Relaxed structures from a DFT study of the aqueous equilibrium [Cu(C2H3O2)(H2O)] + C2H3O2⁻ ⇌ [Cu(C2H3O2)2]⁻ + H2O; ligand, in any protonation state: acetate

They can include metastable forms and fragments. Learned potentials proposed many of the starting structures.

A dissolved species (4 C, 1 Cu, 6 H and 4 O atoms, charge -1, singlet), relaxed in B3LYP-D4 in a continuum of water:
15
pbc="F F F"
Cu -0.005 0.002 -0.003
O 0.778 2.452 1.626
C -0.328 1.976 1.945
C -1.16 2.601 3.047
O -0.856 0.939 1.384
H -0.649 3.461 3.495
H -2.13 2.922 2.635
H -1.37 1.848 3.823
O 0.846 -0.932 -1.392
C 0.335 -1.989 -1.933
C 1.16 -2.597 -3.049
O -0.752 -2.489 -1.59
H 1.244 -1.871 -3.874
H 2.181 -2.801 -2.691
H 0.706 -3.523 -3.423

A dissolved species (4 C, 1 Cu, 8 H and 5 O atoms, charge -1, singlet), relaxed in B3LYP-D4 in a continuum of water:
18
pbc="F F F"
Cu 0.922 0.022 0.729
O -0.789 -1.074 -0.255
C -1.2 -2.218 0.094
C -2.252 -2.898 -0.762
O -0.761 -2.85 1.107
H -2.863 -2.162 -1.302
H -2.892 -3.555 -0.157
H -1.734 -3.525 -1.508
O 1.328 1.552 -0.372
C 1.002 2.744 -0.017
C 1.325 3.834 -1.021
O 0.441 3.022 1.065
H 1.18 4.833 -0.591
H 0.662 3.72 -1.895
H 2.36 3.727 -1.381
O 1.026 -1.346 2.18
H 0.361 -2.036 1.829
H 1.884 -1.789 2.259

A dissolved species (4 C, 1 Cu, 6 H and 4 O atoms, charge -1, singlet), relaxed in B3LYP-D4 in a continuum of water:
15
pbc="F F F"
Cu -0.112 0.377 0.164
O -1.419 0.612 -1.164
C -1.139 0.582 -2.425
C -2.326 0.769 -3.348
O 0.008 0.409 -2.879
H -2.016 0.792 -4.4
H -2.851 1.704 -3.094
H -3.039 -0.056 -3.194
O 1.164 0.236 1.537
C 1.21 -0.786 2.327
C 2.312 -0.742 3.366
O 0.425 -1.751 2.261
H 2.221 0.178 3.964
H 3.289 -0.705 2.859
H 2.274 -1.618 4.025

A dissolved species (4 C, 1 Cu, 6 H and 4 O atoms, charge -1, singlet), relaxed in B3LYP-D4 in a continuum of water:
15
pbc="F F F"
Cu -0.319 0.008 0.557
O -2.716 -0.676 -1.165
C -1.652 -0.612 -1.808
C -1.62 -0.865 -3.301
O -0.506 -0.334 -1.278
H -1.206 0.017 -3.816
H -2.623 -1.082 -3.691
H -0.95 -1.712 -3.515
O -0.128 0.346 2.39
C 0.943 0.677 3.036
C 2.228 0.816 2.243
O 0.929 0.877 4.264
H 2.447 -0.132 1.726
H 3.072 1.086 2.89
H 2.098 1.587 1.467

A dissolved species (4 C, 1 Cu, 6 H and 4 O atoms, charge -1, singlet), relaxed in B3LYP-D4 in a continuum of water:
15
pbc="F F F"
Cu 0.381 0.09 -0.253
O -0.486 -0.352 -1.861
C -1.641 0.141 -2.169
C -2.195 -0.314 -3.503
O -2.271 0.937 -1.447
H -3.205 0.079 -3.671
H -1.529 0.035 -4.309
H -2.209 -1.414 -3.546
O 1.338 0.563 1.293
C 1.44 -0.226 2.311
C 2.221 0.336 3.482
O 0.934 -1.363 2.364
H 1.642 1.159 3.932
H 3.175 0.76 3.135
H 2.406 -0.432 4.244

A dissolved species (4 C, 1 Cu, 6 H and 4 O atoms, charge -1, singlet), relaxed in B3LYP-D4 in a continuum of water:
15
pbc="F F F"
Cu 0.319 0.222 -0.577
O 1.892 -0.724 -0.178
C 2.17 -1.127 1.018
C 3.464 -1.905 1.145
O 1.449 -0.911 2.01
H 3.412 -2.807 0.515
H 4.301 -1.295 0.771
H 3.655 -2.196 2.186
O -1.172 1.218 -1.135
C -2.351 1.026 -0.642
C -3.437 1.913 -1.215
O -2.61 0.176 0.231
H -3.577 1.667 -2.28
H -3.128 2.968 -1.163
H -4.387 1.775 -0.684

A dissolved species with 12 outer waters (4 C, 1 Cu, 30 H and 16 O atoms, charge -1, singlet), relaxed in B3LYP-D4 in a continuum of water:
51
pbc="F F F"
Cu -0.853 -1.295 -0.17
O -2.188 -0.499 -1.241
C -2.074 -0.367 -2.514
C -3.197 0.355 -3.216
O -1.075 -0.773 -3.154
H -3.259 0.059 -4.27
H -2.976 1.436 -3.175
H -4.155 0.185 -2.707
O 0.499 -2.06 0.895
C 0.397 -2.249 2.163
C 1.626 -2.764 2.867
O -0.648 -1.99 2.804
H 2.242 -1.892 3.146
H 2.225 -3.403 2.204
H 1.357 -3.302 3.785
O -2.1 1.88 0.3
H -2.321 1.109 -0.258
H -1.932 1.493 1.189
O 2.725 -1.63 -0.616
H 1.996 -1.885 -0.001
H 2.97 -2.45 -1.07
O -0.684 -1.667 5.51
H -0.653 -1.869 4.541
H -1.234 -2.364 5.897
O 0.785 1.775 -6.128
H 0.209 0.981 -6.043
H 1.501 1.628 -5.471
O -1.413 0.688 2.725
H -1.595 0.86 3.68
H -1.276 -0.282 2.672
O 0.585 2.198 -0.487
H 0.812 1.468 -1.108
H -0.377 2.103 -0.302
O -1.717 0.875 5.465
H -2.639 0.866 5.766
H -1.4 -0.056 5.578
O 2.79 1.331 -4.212
H 2.306 0.866 -3.483
H 3.429 0.68 -4.542
O 1.367 0.159 -2.21
H 1.854 -0.521 -1.683
H 0.548 -0.277 -2.537
O -0.869 -0.473 -5.847
H -0.969 -0.603 -4.87
H -0.421 -1.272 -6.162
O 1.229 1.328 2.059
H 0.315 1.117 2.359
H 1.097 1.644 1.132
O 2.242 3.321 3.63
H 3.031 2.947 4.049
H 1.889 2.59 3.061

A dissolved species with 12 outer waters (4 C, 1 Cu, 34 H and 18 O atoms, charge -1, singlet), relaxed in B3LYP-D4 in a continuum of water:
57
pbc="F F F"
Cu -0.347 -0.512 0.375
O -0.954 0.53 -1.263
C -1.026 0.096 -2.464
C -1.428 1.09 -3.527
O -0.746 -1.089 -2.782
H -0.539 1.69 -3.784
H -2.194 1.779 -3.144
H -1.783 0.587 -4.435
O 0.723 0.045 2.014
C 0.604 -0.419 3.201
C 1.708 -0.087 4.177
O -0.364 -1.136 3.564
H 2.039 0.952 4.042
H 2.569 -0.739 3.955
H 1.396 -0.259 5.214
O -2.007 -1.628 1.51
H -1.479 -1.52 2.345
H -1.879 -2.563 1.225
O 0.424 -2.354 -0.723
H 1.404 -2.246 -0.774
H 0.052 -1.989 -1.567
O 2.612 -0.045 -2.961
H 3.291 -0.116 -3.648
H 2.843 -0.736 -2.297
O -0.519 2.67 1.813
H -0.072 1.812 1.953
H -1.385 2.428 1.404
O 3.08 -1.739 -0.825
H 3.203 -1.029 -0.133
H 3.827 -2.349 -0.732
O -1.225 -4.096 0.548
H -0.565 -3.585 0.018
H -1.792 -4.536 -0.103
O -4.241 -0.106 1.364
H -4.572 0.032 2.264
H -3.476 -0.729 1.463
O 2.91 2.113 -1.21
H 1.998 2.466 -1.081
H 2.812 1.415 -1.898
O 3.217 0.335 0.882
H 3.115 1.035 0.19
H 2.345 0.298 1.34
O 0.302 2.954 -0.83
H 0.127 3.004 0.14
H -0.146 2.114 -1.081
O -1.308 4.822 -2.075
H -0.78 5.196 -2.795
H -0.707 4.172 -1.638
O -2.772 2.009 0.322
H -2.233 1.541 -0.35
H -3.336 1.302 0.716
O -0.539 -2.208 6.076
H -1.212 -2.901 5.995
H -0.47 -1.82 5.169
O -0.236 -1.773 -5.384
H 0.169 -2.65 -5.325
H -0.438 -1.527 -4.448
